Relaxed surfaces of PdBi3 (C2/c)

Miller indices refer to the conventional cell with roughly a = 20.1 Å, b = 6.7 Å, c = 6.8 Å, beta = 104.2°. A slab's termination, or an adsorbate's site, needn't be the most stable one. Unless it was free, the lattice is the bulk crystal's, which may come from another functional.

A (100) slab with O added as an adsorbate (12 Bi, 1 O and 4 Pd atoms), relaxed in RPBE with the first 10 atoms held:
17
Lattice="6.8317 0 0 0 6.8555 0 0 0 21.1963" pbc="T T F"
Bi 1.138 2.896 6.048
Bi 4.554 3.959 6.048
Bi 5.683 0.52 6.055
Bi 2.267 6.336 6.055
Pd 3.411 1.715 7.545
Pd 6.827 5.14 7.545
Bi 1.662 3.43 9.344
Bi 5.078 3.426 9.344
Bi 5.161 0.002 9.352
Bi 1.745 6.853 9.352
Pd 6.782 1.75 11.102
Pd 3.427 5.092 11.083
Bi 2.049 0.286 12.733
Bi 4.696 3.029 12.744
Bi 1.351 3.684 12.74
Bi 5.408 6.52 12.719
O 6.2 4.509 13.556

A (100) slab (12 Bi and 4 Pd atoms), relaxed in RPBE with the first 10 atoms held:
16
Lattice="6.8317 0 0 0 6.8555 0 0 0 21.1963" pbc="T T F"
Bi 1.138 2.896 6.048
Bi 4.554 3.959 6.048
Bi 5.683 0.52 6.055
Bi 2.267 6.336 6.055
Pd 3.411 1.715 7.545
Pd 6.827 5.14 7.545
Bi 1.662 3.43 9.344
Bi 5.078 3.426 9.344
Bi 5.161 0.002 9.352
Bi 1.745 6.853 9.352
Pd 0.001 1.711 11.147
Pd 3.411 5.138 11.136
Bi 2.135 0.383 12.733
Bi 4.706 3.049 12.727
Bi 1.289 3.81 12.731
Bi 5.533 6.467 12.728

A (100) slab with OH added as an adsorbate (12 Bi, 1 H, 1 O and 4 Pd atoms), relaxed in RPBE with the first 10 atoms held:
18
Lattice="6.8317 0 0 0 6.8555 0 0 0 21.1963" pbc="T T F"
Bi 1.138 2.896 6.048
Bi 4.554 3.959 6.048
Bi 5.683 0.52 6.055
Bi 2.267 6.336 6.055
Pd 3.411 1.715 7.545
Pd 6.827 5.14 7.545
Bi 1.662 3.43 9.344
Bi 5.078 3.426 9.344
Bi 5.161 0.002 9.352
Bi 1.745 6.853 9.352
Pd 3.406 5.187 11.146
Pd 6.771 1.734 11.192
Bi 0.977 4.101 12.631
Bi 2.22 0.544 12.673
Bi 4.498 2.949 12.663
Bi 5.507 6.504 12.772
O 1.476 3.342 14.625
H 1.722 4.087 15.204

A (100) slab (12 Bi and 4 Pd atoms), relaxed in RPBE with the first 10 atoms held:
16
Lattice="6.8317 0 0 0 6.8555 0 0 0 21.1963" pbc="T T F"
Bi 1.138 2.896 6.048
Bi 4.554 3.959 6.048
Bi 5.683 0.52 6.055
Bi 2.267 6.336 6.055
Pd 3.411 1.715 7.545
Pd 6.827 5.14 7.545
Bi 1.662 3.43 9.344
Bi 5.078 3.426 9.344
Bi 5.161 0.002 9.352
Bi 1.745 6.853 9.352
Pd 6.829 1.712 11.155
Pd 3.419 5.144 11.154
Bi 2.255 0.509 12.671
Bi 4.581 2.923 12.67
Bi 1.168 3.94 12.66
Bi 5.676 6.351 12.673
